Relaxed point defects in Cu2Ga2Al4TeS9 (P1)

Each is one defect in a periodic cell, named by the atoms that it adds and removes. Nearby atoms may have rearranged, and its site needn't be the most stable one. Unless it was free, the lattice is the bulk crystal's, which may come from another functional.

Ga in place of one S atom (Al12Cu6Ga7S26Te3, charge +5), loosely relaxed in r2SCAN:
54
Lattice="0.1305 -8.6415 -4.9327 -0.0336 2.1955 -9.829 11.8851 -0.0358 0.0046" pbc="T T T"
S 4.496 -5.231 -13.917
S 7.798 -6.461 -13.207
Al 2.694 -4.374 -12.822
Al 9.591 -6.446 -11.858
S 6.673 -3.165 -11.651
Ga 1.339 -1 -11.337
S 10.196 -4.404 -11.224
S 1.972 -5.333 -10.95
Al 4.841 -2.266 -10.82
S 5.527 -6.396 -10.412
S 5.487 -0.021 -10.339
Cu 8.442 -3.425 -10.214
S 8.974 -7.55 -9.867
S 8.934 -1.141 -9.711
Cu 3.732 -5.302 -9.525
Cu 3.75 1.225 -9.453
Te 0.616 -2.488 -9.36
Al 7.199 -6.363 -8.979
S 4.397 -3.208 -8.877
Al 7.205 0.063 -8.705
Ga 10.735 -7.569 -8.307
S 7.7 -4.337 -8.271
Ga 10.701 -1.179 -8.087
S 11.24 -5.368 -7.877
S 11.229 1.06 -7.908
Al 2.713 -2.189 -7.847
S 3.039 -6.401 -7.563
S 3.12 0.084 -7.437
S 6.439 -1.161 -6.997
S 6.59 -7.432 -6.91
Al 9.42 -4.335 -6.88
Ga 1.224 -5.229 -6.503
Ga 1.24 1.233 -6.54
S 10.05 -2.275 -6.238
Al 4.7 -6.276 -6.016
S 1.979 -3.184 -5.971
Al 4.948 0.162 -5.984
Cu 8.346 -0.871 -5.919
S 5.586 -4.322 -5.492
Cu 8.256 -7.494 -5.268
S 8.919 -5.348 -4.813
Cu 3.742 -3.383 -4.561
Te 0.514 -0.324 -4.58
Te 0.63 -6.783 -4.544
Al 6.744 -5.466 -3.982
S 4.235 -1.108 -4.026
Ga 10.689 -5.49 -3.266
S 11.344 -3.241 -2.904
Al 2.452 -0.002 -2.923
S 3.158 -4.323 -2.535
Ga 5.562 -0.811 -2.236
S 9.745 -0.012 -1.56
Al 10.013 -2.149 -1.481
S 1.964 -1.069 -1.03

Ga in place of one S atom (Al12Cu6Ga7S26Te3, charge -1), loosely relaxed in r2SCAN:
54
Lattice="0.1305 -8.6415 -4.9327 -0.0336 2.1955 -9.829 11.8851 -0.0358 0.0046" pbc="T T T"
S 4.414 -5.316 -13.785
S 7.763 -6.512 -13.239
Al 2.691 -4.372 -12.756
S 3.232 -2.16 -12.304
Al 9.449 -6.447 -11.806
S 6.577 -3.225 -11.806
S 10.093 -4.394 -11.341
S 1.946 -5.412 -10.892
Al 4.977 -2.097 -10.741
S 5.514 -6.43 -10.377
Cu 8.337 -3.288 -10.34
S 5.482 0.034 -10.311
S 8.887 -7.548 -9.804
S 8.8 -1.038 -9.771
Te 0.585 -2.312 -9.514
Cu 3.721 -5.371 -9.444
Cu 3.783 1.134 -9.288
S 4.311 -3.219 -8.906
Al 7.061 -6.446 -8.766
Al 7.012 0.021 -8.698
S 7.751 -4.357 -8.382
Ga 10.57 -1.13 -8.261
Ga 10.591 -7.539 -8.207
Al 2.621 -2.213 -7.877
S 11.249 -5.351 -7.848
S 11.147 1.061 -7.771
S 3.157 -6.385 -7.414
S 3.04 0.03 -7.374
S 6.443 -7.59 -6.935
Al 9.385 -4.317 -6.889
S 6.436 -1.102 -6.856
Ga 1.273 -5.323 -6.476
S 9.986 -2.223 -6.366
Ga 1.177 1.13 -6.444
S 1.907 -3.223 -5.989
Al 4.95 -6.366 -5.822
Al 4.849 0.084 -5.828
S 5.509 -4.25 -5.455
Cu 8.121 -7.55 -5.391
Cu 8.2 -1.138 -5.38
S 8.819 -5.394 -4.924
Te 0.662 -6.877 -4.543
Cu 3.681 -3.252 -4.517
Te 0.484 -0.271 -4.357
S 4.206 -1.063 -4.021
Al 7.073 -4.255 -3.842
Ga 10.69 -5.41 -3.409
S 7.545 -2.111 -3.41
Ga 11.217 -3.159 -2.817
Al 2.667 0.007 -2.845
Al 9.264 -1.996 -1.979
Ga 1.455 -3.004 -1.816
S 9.808 0.102 -1.391
S 2.125 -1.028 -0.973

Ga in place of one S atom (Al12Cu6Ga7S26Te3, charge -3), loosely relaxed in r2SCAN:
54
Lattice="0.1305 -8.6415 -4.9327 -0.0336 2.1955 -9.829 11.8851 -0.0358 0.0046" pbc="T T T"
S 4.402 -5.269 -13.865
S 7.753 -6.496 -13.194
Al 2.757 -4.19 -12.831
Al 9.511 -6.435 -11.826
S 6.56 -3.203 -11.83
Ga 1.295 -0.876 -11.469
S 10.09 -4.325 -11.431
S 2.027 -4.993 -10.946
Al 4.98 -2.034 -10.759
Ga 1.52 -7.292 -10.737
S 5.488 -6.417 -10.388
Cu 8.346 -3.263 -10.386
S 5.532 0.084 -10.311
S 8.887 -7.568 -9.819
S 8.793 -1.051 -9.691
Cu 3.735 -5.267 -9.457
Te 0.601 -2.364 -9.364
Cu 3.782 1.149 -9.313
S 4.389 -3.135 -8.887
Al 7.068 -6.485 -8.822
Al 7.022 0.033 -8.662
S 7.759 -4.397 -8.448
Ga 10.604 -7.783 -8.199
Ga 10.627 -1.03 -8.194
S 11.251 -5.524 -7.906
Al 2.69 -2.141 -7.83
S 11.199 1.073 -7.578
S 3.093 -6.468 -7.523
S 3.069 0.07 -7.393
S 6.451 -7.592 -6.972
Al 9.408 -4.394 -6.976
S 6.451 -1.078 -6.818
Ga 1.276 -5.37 -6.537
S 9.931 -2.299 -6.432
S 1.972 -3.292 -6.013
Al 4.9 -6.388 -5.932
Al 4.796 0.1 -5.886
S 5.5 -4.274 -5.517
Cu 8.084 -7.563 -5.369
Cu 8.219 -1.172 -5.355
S 8.813 -5.411 -4.981
Te 0.677 -6.848 -4.548
Cu 3.727 -3.21 -4.548
Te 0.216 -0.907 -4.266
S 4.157 -1.016 -4.058
Al 7.066 -4.277 -3.898
Ga 10.719 -5.276 -3.486
S 7.557 -2.162 -3.401
Al 2.433 -0.111 -2.982
Ga 11.233 -3.037 -2.885
S 3.287 -4.192 -2.494
Al 9.266 -2.113 -1.899
S 9.74 0.022 -1.335
S 2.113 -1.045 -0.985

Ga in place of one S atom (Al12Cu6Ga7S26Te3, charge +2, atomic moments summing to 0.7 μB), loosely relaxed in r2SCAN:
54
Lattice="0.1305 -8.6415 -4.9327 -0.0336 2.1955 -9.829 11.8851 -0.0358 0.0046" pbc="T T T"
S 4.406 -5.357 -13.797
S 7.76 -6.491 -13.159
Al 2.733 -4.37 -12.704
S 3.239 -2.152 -12.262
Al 9.525 -6.299 -11.812
S 6.533 -3.26 -11.81
S 10.097 -4.142 -11.473
S 1.95 -5.391 -10.857
Al 4.997 -2.096 -10.708
S 5.505 -6.438 -10.355
Cu 8.306 -3.253 -10.367
S 5.686 0.087 -10.31
S 8.923 -7.501 -9.845
S 8.719 -1.015 -9.678
Te 0.525 -2.315 -9.544
Cu 3.749 -5.306 -9.445
Cu 3.799 1.129 -9.37
Al 7.097 -6.425 -8.802
S 4.294 -3.154 -8.84
Al 7.044 -0.009 -8.457
S 7.75 -4.322 -8.415
Ga 10.573 -1.041 -8.275
Ga 10.504 -7.623 -8.16
S 11.251 -5.435 -7.856
Al 2.555 -2.151 -7.873
S 11.179 1.135 -7.781
S 3.202 -6.418 -7.433
S 3.073 0.041 -7.362
Al 9.406 -4.313 -6.956
S 6.539 -7.611 -6.94
S 6.4 -1.187 -6.727
Ga 1.29 -5.437 -6.528
Ga 1.211 1.17 -6.485
S 10.057 -2.226 -6.369
S 1.845 -3.294 -5.907
Al 4.965 -6.411 -5.827
Al 4.846 0.066 -5.728
S 5.488 -4.283 -5.476
Cu 8.243 -7.739 -5.389
Cu 8.268 -1.08 -5.427
S 8.78 -5.476 -5.029
Te 0.663 -6.832 -4.495
Cu 3.68 -3.299 -4.491
Te 0.508 -0.242 -4.348
Ga 0.072 -3.03 -4.061
Al 7.029 -4.325 -3.86
S 4.237 -1.129 -3.938
Ga 10.616 -5.309 -3.635
S 8.003 -2.348 -3.518
Al 2.693 -0.034 -2.805
Ga 1.396 -3.047 -1.792
Al 8.033 -1.559 -1.465
S 9.892 -0.195 -1.409
S 2.048 -1.053 -0.94

Ga in place of one S atom (Al12Cu6Ga7S26Te3, charge +4, atomic moments summing to 0.7 μB), loosely relaxed in r2SCAN:
54
Lattice="0.1305 -8.6415 -4.9327 -0.0336 2.1955 -9.829 11.8851 -0.0358 0.0046" pbc="T T T"
S 4.506 -5.216 -13.938
S 7.81 -6.482 -13.226
Al 2.717 -4.357 -12.826
Al 9.587 -6.454 -11.86
S 6.671 -3.227 -11.657
Ga 1.342 -1.042 -11.355
S 10.198 -4.403 -11.246
S 1.989 -5.343 -10.969
Al 4.895 -2.247 -10.781
S 5.534 -6.415 -10.416
S 5.557 -0.072 -10.329
Cu 8.453 -3.408 -10.231
S 8.972 -7.538 -9.869
S 8.953 -1.132 -9.71
Cu 3.739 -5.317 -9.528
Cu 3.747 1.218 -9.535
Te 0.63 -2.501 -9.367
Al 7.187 -6.367 -8.955
S 4.388 -3.231 -8.866
Al 7.179 0.034 -8.696
Ga 10.726 -7.57 -8.313
S 7.712 -4.319 -8.294
Ga 10.704 -1.186 -8.084
S 11.224 -5.37 -7.872
S 11.236 1.054 -7.897
Al 2.72 -2.196 -7.827
S 3.053 -6.401 -7.574
S 3.124 0.088 -7.483
S 6.456 -1.167 -6.959
S 6.642 -7.403 -6.93
Al 9.407 -4.332 -6.875
Ga 1.246 -5.239 -6.547
Ga 1.264 1.211 -6.536
S 10.064 -2.28 -6.23
Al 4.768 -6.276 -6.071
S 1.963 -3.2 -5.959
Al 4.926 0.129 -5.959
Cu 8.37 -0.868 -5.905
S 5.589 -4.308 -5.472
Cu 8.259 -7.488 -5.274
S 8.919 -5.334 -4.799
Te 0.657 -6.757 -4.561
Cu 3.745 -3.374 -4.566
Te 0.526 -0.289 -4.55
S 4.221 -1.132 -4.129
Al 6.721 -5.503 -3.991
Ga 10.693 -5.477 -3.281
S 11.342 -3.235 -2.907
Al 2.542 -0.039 -2.924
S 3.205 -4.32 -2.517
Ga 5.073 -0.566 -1.976
Al 10.024 -2.134 -1.476
S 9.774 0.003 -1.544
S 1.882 -1.102 -1.039

Ga in place of one Te atom (Al12Cu6Ga7S27Te2, charge +1), loosely relaxed in r2SCAN:
54
Lattice="0.1305 -8.6415 -4.9327 -0.0336 2.1955 -9.829 11.8851 -0.0358 0.0046" pbc="T T T"
S 4.002 -5.296 -14.065
S 7.803 -6.433 -13.283
Al 3.876 -4.315 -12.105
Al 9.439 -6.421 -11.79
S 6.204 -3.23 -11.762
Ga 1.212 -0.995 -11.386
S 9.917 -4.332 -11.213
S 1.989 -5.213 -11.102
Al 4.79 -1.822 -10.613
S 5.515 -6.418 -10.43
Cu 8.106 -3.263 -10.314
S 5.461 0.236 -10.318
S 8.868 -7.558 -9.821
S 8.8 -1.036 -9.795
Cu 3.735 -5.226 -9.594
Te 0.525 -2.428 -9.356
Cu 3.559 1.062 -9.386
Al 7.081 -6.404 -8.784
S 4.277 -3.128 -8.845
Al 7.006 0.117 -8.713
Ga 10.635 -7.484 -8.327
S 7.667 -4.305 -8.329
Ga 10.554 -1.063 -8.225
S 11.186 1.207 -7.854
S 11.189 -5.353 -7.778
Al 2.549 -2.302 -7.687
S 3.258 -6.432 -7.58
S 3.023 -0.006 -7.388
S 6.572 -7.578 -6.949
Al 9.357 -4.256 -6.875
S 6.459 -1.058 -6.886
Ga 1.273 1.289 -6.513
Ga 1.37 -5.637 -6.447
S 9.979 -2.162 -6.353
Al 5.001 -6.371 -5.918
S 1.835 -3.454 -5.882
Al 4.835 0.068 -5.85
Cu 8.319 -7.549 -5.446
S 5.476 -4.247 -5.435
Cu 8.176 -1.17 -5.354
Ga 11.881 -7.167 -5.023
S 8.774 -5.333 -4.867
Cu 3.651 -3.245 -4.511
Te 0.512 -0.182 -4.518
S 4.257 -1.087 -4.016
Al 6.991 -4.254 -3.815
Ga 10.597 -5.735 -3.382
S 7.74 -2.183 -3.319
S 11.255 -3.396 -2.932
Al 2.635 -0.037 -2.94
S 3.178 -4.222 -2.41
Al 9.508 -2.224 -1.961
S 10.069 0.043 -1.419
S 1.83 -1.04 -1.061

Ga in place of one Te atom (Al12Cu6Ga7S27Te2, charge +3), loosely relaxed in r2SCAN:
54
Lattice="0.1305 -8.6415 -4.9327 -0.0336 2.1955 -9.829 11.8851 -0.0358 0.0046" pbc="T T T"
S 4.016 -5.321 -14.032
S 7.758 -6.39 -13.313
S 3.163 -2.091 -12.207
Al 4.098 -4.524 -11.977
Al 9.457 -6.39 -11.921
S 6.237 -3.228 -11.736
S 10.098 -4.324 -11.298
Ga 1.268 -1.108 -11.345
S 2.058 -5.196 -11.082
Al 4.762 -1.847 -10.562
S 5.401 -6.358 -10.421
Cu 8.257 -3.249 -10.403
S 5.452 0.221 -10.347
S 8.879 -7.478 -9.912
S 8.786 -1 -9.817
Cu 3.631 -5.246 -9.378
Te 0.521 -2.484 -9.33
Cu 3.613 1.059 -9.323
Al 7.079 -6.332 -8.843
S 4.285 -3.142 -8.761
Al 6.965 0.137 -8.717
Ga 10.621 -7.467 -8.395
S 7.752 -4.251 -8.403
Ga 10.571 -1.037 -8.299
S 11.267 1.298 -7.991
S 11.24 -5.387 -7.699
Al 2.534 -2.372 -7.602
S 3.118 -6.466 -7.437
S 3.003 -0.046 -7.381
S 6.569 -7.53 -7.017
Al 9.404 -4.183 -6.911
S 6.455 -1.023 -6.881
Ga 1.341 1.332 -6.503
S 9.998 -2.086 -6.388
Ga 1.224 -5.657 -6.279
Al 4.985 -6.396 -5.9
Al 4.81 0.074 -5.863
S 1.779 -3.494 -5.752
Cu 8.268 -7.552 -5.483
S 5.448 -4.254 -5.473
Cu 8.185 -1.118 -5.387
Ga 0.361 -8.043 -5.251
S 8.776 -5.344 -4.905
Te 0.493 -0.175 -4.564
Cu 3.65 -3.26 -4.458
S 4.267 -1.085 -4.014
Al 6.904 -4.236 -3.826
S 7.71 -2.182 -3.387
Ga 10.189 -5.165 -3.169
Al 2.622 -0.04 -2.998
S 11.25 -3.196 -2.918
Al 9.399 -2.133 -1.957
S 9.997 0.043 -1.487
S 1.861 -1.075 -1.059

Ga in place of one Te atom (Al12Cu6Ga7S27Te2, charge -1), loosely relaxed in r2SCAN:
54
Lattice="0.1305 -8.6415 -4.9327 -0.0336 2.1955 -9.829 11.8851 -0.0358 0.0046" pbc="T T T"
S 4.461 -5.377 -13.78
S 7.814 -6.507 -13.289
Al 2.688 -4.471 -12.773
Al 9.442 -6.427 -11.786
S 6.459 -3.192 -11.807
Ga 1.219 -0.926 -11.431
S 9.942 -4.337 -11.271
S 2.033 -5.41 -10.826
Al 4.857 -2.035 -10.768
S 5.572 -6.433 -10.382
Cu 8.18 -3.246 -10.298
S 5.417 0.081 -10.341
S 8.9 -7.561 -9.803
S 8.812 -1.034 -9.803
Cu 3.801 -5.41 -9.381
Te 0.553 -2.362 -9.405
Cu 3.626 1.157 -9.399
S 4.29 -3.197 -8.932
Al 6.986 0.051 -8.751
Al 7.089 -6.443 -8.746
Ga 10.65 -7.552 -8.254
S 7.69 -4.332 -8.324
Ga 10.561 -1.044 -8.256
S 11.208 -5.357 -7.924
Al 2.651 -2.201 -7.821
S 11.181 1.174 -7.811
S 3.196 -6.443 -7.403
S 3.062 0.052 -7.392
S 6.552 -7.581 -6.898
Al 9.401 -4.302 -6.914
S 6.448 -1.089 -6.895
Ga 1.217 1.188 -6.453
Ga 1.21 -5.403 -6.444
S 9.992 -2.191 -6.406
S 1.893 -3.242 -6.017
Al 4.963 -6.413 -5.82
Al 4.87 0.089 -5.83
Cu 8.329 -7.6 -5.439
S 5.464 -4.271 -5.421
Cu 8.207 -1.133 -5.415
S 8.827 -5.361 -4.904
Cu 3.638 -3.236 -4.518
Te 0.522 -0.262 -4.457
Ga 0.782 -6.385 -4.344
S 4.247 -1.071 -4.011
Al 7.047 -4.266 -3.842
Ga 10.648 -5.601 -3.401
S 7.728 -2.168 -3.41
S 11.202 -3.271 -2.89
Al 2.646 -0.012 -2.896
S 3.089 -4.302 -2.491
Al 9.429 -2.128 -1.977
S 10.032 -0.019 -1.422
S 1.886 -1.023 -1.034

Ga in place of one Te atom (Al12Cu6Ga7S27Te2, charge -3), relaxed in r2SCAN:
54
Lattice="0.1305 -8.6415 -4.9327 -0.0336 2.1955 -9.829 11.8851 -0.0358 0.0046" pbc="T T T"
S 4.337 -5.277 -13.799
S 7.805 -6.499 -13.282
Al 2.342 -4.358 -13.057
Al 9.451 -6.392 -11.787
S 6.468 -3.184 -11.802
Ga 1.227 -0.917 -11.459
S 10.043 -4.341 -11.324
S 2.016 -5.325 -10.94
Al 4.828 -2.038 -10.8
S 5.53 -6.397 -10.383
Cu 8.258 -3.298 -10.365
S 5.419 0.079 -10.335
S 8.88 -7.533 -9.807
S 8.799 -1.046 -9.812
Cu 3.713 -5.372 -9.409
Te 0.564 -2.364 -9.403
Cu 3.666 1.215 -9.394
S 4.263 -3.165 -8.935
Al 7.063 -6.423 -8.76
Al 6.994 0.06 -8.757
S 7.658 -4.314 -8.368
Ga 10.63 -7.454 -8.219
Ga 10.529 -1.118 -8.237
S 11.158 -5.316 -7.807
Al 2.628 -2.197 -7.782
S 11.132 1.078 -7.779
S 3.189 -6.391 -7.388
S 3.04 0.084 -7.403
S 6.554 -7.546 -6.895
Al 9.334 -4.348 -6.895
S 6.432 -1.049 -6.886
S 9.928 -2.22 -6.39
Ga 1.202 1.268 -6.448
S 1.893 -3.154 -5.946
Al 4.923 -6.396 -5.85
Ga 1.177 -5.427 -5.815
Al 4.834 0.132 -5.846
Cu 8.32 -7.545 -5.418
S 5.466 -4.257 -5.416
Cu 8.187 -1.109 -5.387
S 8.867 -5.357 -4.885
Ga 0.512 -7.446 -4.676
Cu 3.655 -3.19 -4.49
Te 0.506 -0.174 -4.433
S 4.256 -1.005 -4.007
Al 7.084 -4.319 -3.873
Ga 11.141 -5.73 -3.511
S 7.7 -2.201 -3.416
S 11.239 -3.237 -2.897
Al 2.657 0.072 -2.892
S 3.083 -4.274 -2.5
Al 9.432 -2.178 -2.023
S 9.917 -0.062 -1.489
S 1.944 -1.042 -1.057

Ga in place of one Te atom (Al12Cu6Ga7S27Te2, charge +2, atomic moments summing to 0.6 μB), loosely relaxed in r2SCAN:
54
Lattice="0.1305 -8.6415 -4.9327 -0.0336 2.1955 -9.829 11.8851 -0.0358 0.0046" pbc="T T T"
S 4.004 -5.294 -14.052
S 7.765 -6.43 -13.3
S 3.149 -2.064 -12.243
Al 4.037 -4.49 -11.999
Al 9.435 -6.468 -11.867
S 6.234 -3.241 -11.765
Ga 1.27 -1.027 -11.351
S 10.071 -4.377 -11.28
S 2.012 -5.222 -11.113
Al 4.773 -1.831 -10.625
S 5.441 -6.362 -10.464
Cu 8.235 -3.289 -10.399
S 5.465 0.228 -10.357
S 8.865 -7.522 -9.855
S 8.785 -1.042 -9.814
Cu 3.659 -5.227 -9.472
Te 0.535 -2.458 -9.36
Cu 3.61 1.081 -9.37
Al 7.066 -6.363 -8.838
S 4.294 -3.122 -8.834
Al 6.978 0.104 -8.727
S 7.704 -4.275 -8.395
Ga 10.629 -7.487 -8.334
Ga 10.543 -1.115 -8.239
S 11.21 -5.365 -7.76
S 11.178 1.127 -7.849
Al 2.567 -2.292 -7.68
S 3.177 -6.401 -7.499
S 3.019 0.006 -7.407
S 6.567 -7.529 -6.992
Al 9.386 -4.251 -6.927
S 6.443 -1.046 -6.89
Ga 1.293 1.288 -6.49
Ga 1.271 -5.532 -6.274
S 9.964 -2.174 -6.348
Al 4.968 -6.37 -5.929
Al 4.813 0.085 -5.873
S 1.842 -3.341 -5.832
Cu 8.296 -7.606 -5.481
S 5.459 -4.239 -5.478
Cu 8.164 -1.137 -5.38
Ga 0.4 -7.809 -4.963
S 8.782 -5.396 -4.892
Cu 3.678 -3.21 -4.472
Te 0.506 -0.186 -4.526
S 4.273 -1.031 -4.005
Al 6.929 -4.265 -3.842
S 7.707 -2.213 -3.378
Ga 10.232 -5.243 -3.173
Al 2.63 0.016 -2.966
S 11.239 -3.237 -2.928
Al 9.407 -2.137 -1.953
S 10.022 0.006 -1.465
S 1.86 -1.023 -1.056

Ga in place of one Te atom (Al12Cu6Ga7S27Te2, charge -2, atomic moments summing to 0.5 μB), loosely relaxed in r2SCAN:
54
Lattice="0.1305 -8.6415 -4.9327 -0.0336 2.1955 -9.829 11.8851 -0.0358 0.0046" pbc="T T T"
S 4.439 -5.342 -13.789
S 7.802 -6.505 -13.287
Al 2.576 -4.459 -12.876
Al 9.444 -6.41 -11.791
S 6.456 -3.186 -11.804
Ga 1.216 -0.938 -11.463
S 9.956 -4.333 -11.278
S 2.033 -5.376 -10.858
Al 4.831 -2.039 -10.787
S 5.552 -6.419 -10.388
Cu 8.194 -3.253 -10.309
S 5.406 0.078 -10.345
S 8.894 -7.544 -9.804
S 8.804 -1.035 -9.806
Cu 3.774 -5.397 -9.38
Te 0.54 -2.364 -9.411
Cu 3.623 1.19 -9.424
S 4.273 -3.181 -8.933
Al 7.076 -6.436 -8.759
Al 6.981 0.053 -8.76
S 7.663 -4.326 -8.335
Ga 10.643 -7.514 -8.235
Ga 10.537 -1.075 -8.23
S 11.17 -5.33 -7.883
Al 2.628 -2.196 -7.814
S 11.152 1.137 -7.815
S 3.202 -6.421 -7.395
S 3.046 0.072 -7.407
S 6.553 -7.568 -6.904
Al 9.364 -4.314 -6.905
S 6.432 -1.066 -6.891
Ga 1.2 1.231 -6.471
S 9.96 -2.205 -6.381
Ga 1.164 -5.411 -6.246
S 1.889 -3.208 -5.995
Al 4.952 -6.403 -5.835
Al 4.841 0.108 -5.837
Cu 8.324 -7.595 -5.437
S 5.46 -4.26 -5.417
Cu 8.19 -1.114 -5.404
S 8.826 -5.363 -4.901
Cu 3.635 -3.214 -4.506
Te 0.509 -0.22 -4.462
Ga 0.663 -6.886 -4.446
S 4.237 -1.04 -4.007
Al 7.055 -4.281 -3.85
Ga 10.775 -5.666 -3.454
S 7.706 -2.174 -3.412
S 11.206 -3.271 -2.903
Al 2.636 0.025 -2.889
S 3.083 -4.316 -2.51
Al 9.43 -2.15 -2.002
S 9.993 -0.042 -1.447
S 1.879 -1.04 -1.053

Ga in place of one Cu atom (Al12Cu5Ga7S27Te3, charge +2), loosely relaxed in r2SCAN:
54
Lattice="0.1305 -8.6415 -4.9327 -0.0336 2.1955 -9.829 11.8851 -0.0358 0.0046" pbc="T T T"
S 4.357 -5.327 -13.804
S 7.787 -6.497 -13.277
Al 2.69 -4.339 -12.729
Al 9.43 -6.536 -11.809
S 6.484 -3.234 -11.786
Ga 1.267 -0.919 -11.386
S 10.017 -4.348 -11.31
S 1.932 -5.346 -10.873
Al 4.819 -2.001 -10.702
S 5.519 -6.401 -10.386
S 5.443 0.1 -10.37
Ga 8.224 -3.31 -10.341
S 8.903 -7.546 -9.785
S 8.817 -1.08 -9.794
Cu 3.718 -5.365 -9.43
Te 0.586 -2.405 -9.397
Cu 3.651 1.146 -9.403
S 4.314 -3.204 -8.898
Al 7.039 -6.516 -8.784
Al 6.911 0.072 -8.702
S 7.729 -4.334 -8.363
Ga 10.675 -7.602 -8.238
Ga 10.631 -1.108 -8.187
S 11.264 -5.392 -7.841
Al 2.677 -2.185 -7.788
S 11.158 1.105 -7.814
S 3.163 -6.416 -7.404
S 3.063 0.071 -7.4
S 6.559 -7.547 -6.879
Al 9.492 -4.297 -6.881
S 6.433 -1.092 -6.87
Ga 1.322 -5.286 -6.488
Ga 1.226 1.2 -6.468
S 9.985 -2.201 -6.349
S 1.917 -3.201 -5.94
Al 4.95 -6.386 -5.828
Al 4.844 0.1 -5.822
Cu 8.324 -7.633 -5.433
S 5.501 -4.261 -5.416
Cu 8.191 -1.117 -5.4
S 8.879 -5.407 -4.908
Te 0.621 -6.76 -4.483
Cu 3.699 -3.188 -4.502
Te 0.539 -0.252 -4.47
S 4.286 -1.035 -3.974
Al 7.098 -4.258 -3.886
Ga 10.657 -5.374 -3.404
S 7.703 -2.18 -3.408
S 11.245 -3.221 -2.908
Al 2.635 -0.028 -2.893
S 3.14 -4.278 -2.486
Al 9.416 -2.123 -2.022
S 9.995 -0.062 -1.426
S 1.902 -1.035 -1.022

Ga in place of one Cu atom (Al12Cu5Ga7S27Te3, charge +1, atomic moments summing to 0.7 μB), loosely relaxed in r2SCAN:
54
Lattice="0.1305 -8.6415 -4.9327 -0.0336 2.1955 -9.829 11.8851 -0.0358 0.0046" pbc="T T T"
S 4.321 -5.342 -13.831
S 7.773 -6.458 -13.234
Al 2.694 -4.32 -12.735
S 6.326 -3.241 -11.934
Al 9.468 -6.513 -11.82
Ga 1.23 -0.916 -11.401
S 10.11 -4.408 -11.29
S 1.974 -5.344 -10.874
Al 4.823 -1.994 -10.764
S 5.446 0.099 -10.363
S 5.561 -6.411 -10.333
Ga 8.123 -3.351 -10.302
S 8.929 -7.559 -9.794
S 8.86 -0.915 -9.764
Cu 3.752 -5.352 -9.423
Te 0.583 -2.399 -9.405
Cu 3.64 1.129 -9.417
S 4.326 -3.176 -8.93
Al 7.075 -6.571 -8.71
Al 6.956 0.1 -8.718
Ga 10.681 -7.581 -8.244
S 7.712 -4.467 -8.172
Ga 10.616 -1.102 -8.202
S 11.282 -5.38 -7.836
Al 2.686 -2.17 -7.819
S 11.183 1.096 -7.812
S 3.171 -6.413 -7.417
S 3.082 0.081 -7.398
S 6.454 -1.077 -6.888
S 6.524 -7.642 -6.84
Al 9.493 -4.333 -6.832
Ga 1.33 -5.287 -6.493
Ga 1.234 1.212 -6.473
S 10 -2.213 -6.357
S 1.922 -3.193 -5.976
Al 4.956 -6.395 -5.835
Al 4.874 0.107 -5.827
S 5.478 -4.252 -5.488
Cu 8.31 -7.624 -5.406
Cu 8.209 -1.125 -5.411
S 8.873 -5.406 -4.858
Te 0.632 -6.744 -4.481
Cu 3.697 -3.194 -4.526
Te 0.549 -0.245 -4.473
S 4.284 -1.041 -3.994
Al 7.04 -4.244 -3.909
S 7.703 -2.176 -3.419
Ga 10.638 -5.418 -3.347
S 11.217 -3.231 -2.904
Al 2.646 -0.025 -2.901
S 3.099 -4.25 -2.51
Al 9.402 -2.099 -2.001
S 9.983 -0.029 -1.437
S 1.898 -1.036 -1.042

Ga in place of one Al atom (Al11Cu6Ga7S27Te3, charge -2), loosely relaxed in r2SCAN:
54
Lattice="0.1305 -8.6415 -4.9327 -0.0336 2.1955 -9.829 11.8851 -0.0358 0.0046" pbc="T T T"
S 4.437 -5.38 -13.736
S 7.796 -6.531 -13.229
Ga 2.592 -4.36 -12.921
Al 9.466 -6.46 -11.773
S 6.452 -3.235 -11.732
Ga 1.25 -0.968 -11.387
S 10.045 -4.361 -11.294
S 1.956 -5.313 -10.936
Al 4.839 -2.052 -10.73
S 5.5 -6.399 -10.33
Cu 8.247 -3.33 -10.3
S 5.441 0.066 -10.331
S 8.798 -1.088 -9.762
Cu 3.667 1.159 -9.404
Cu 3.65 -5.357 -9.338
Te 0.572 -2.367 -9.329
S 4.232 -3.151 -8.886
Al 7.063 -6.44 -8.741
Al 6.986 0.024 -8.723
S 7.511 -4.29 -8.34
Ga 10.557 -7.569 -8.201
Ga 10.533 -1.115 -8.188
S 10.848 -5.411 -7.81
S 11.15 1.098 -7.79
Al 2.677 -2.07 -7.694
Ga 1.503 -4.825 -7.542
S 3.074 0.172 -7.37
S 3.404 -6.611 -7.303
S 6.718 -7.61 -6.863
Al 9.18 -4.323 -6.874
S 6.393 -1.092 -6.878
S 9.912 -2.247 -6.351
Ga 1.189 1.244 -6.44
S 1.955 -3.003 -5.869
Al 5.078 -6.515 -5.793
Al 4.855 0.125 -5.794
S 5.528 -4.349 -5.383
Cu 8.142 -1.152 -5.39
Cu 8.42 -7.656 -5.343
S 8.711 1.058 -4.888
Te 0.699 -6.49 -4.767
S 8.834 -5.41 -4.808
Cu 3.742 -3.241 -4.509
Te 0.543 -0.151 -4.388
S 4.359 -1.077 -3.979
Al 7.046 -4.331 -3.76
Ga 10.712 -5.513 -3.382
S 7.719 -2.228 -3.381
S 11.222 -3.277 -2.861
Al 2.744 -0.071 -2.852
S 3.127 -4.268 -2.487
Al 9.404 -2.202 -1.941
S 10.028 -0.137 -1.407
S 1.929 -1.086 -1.025
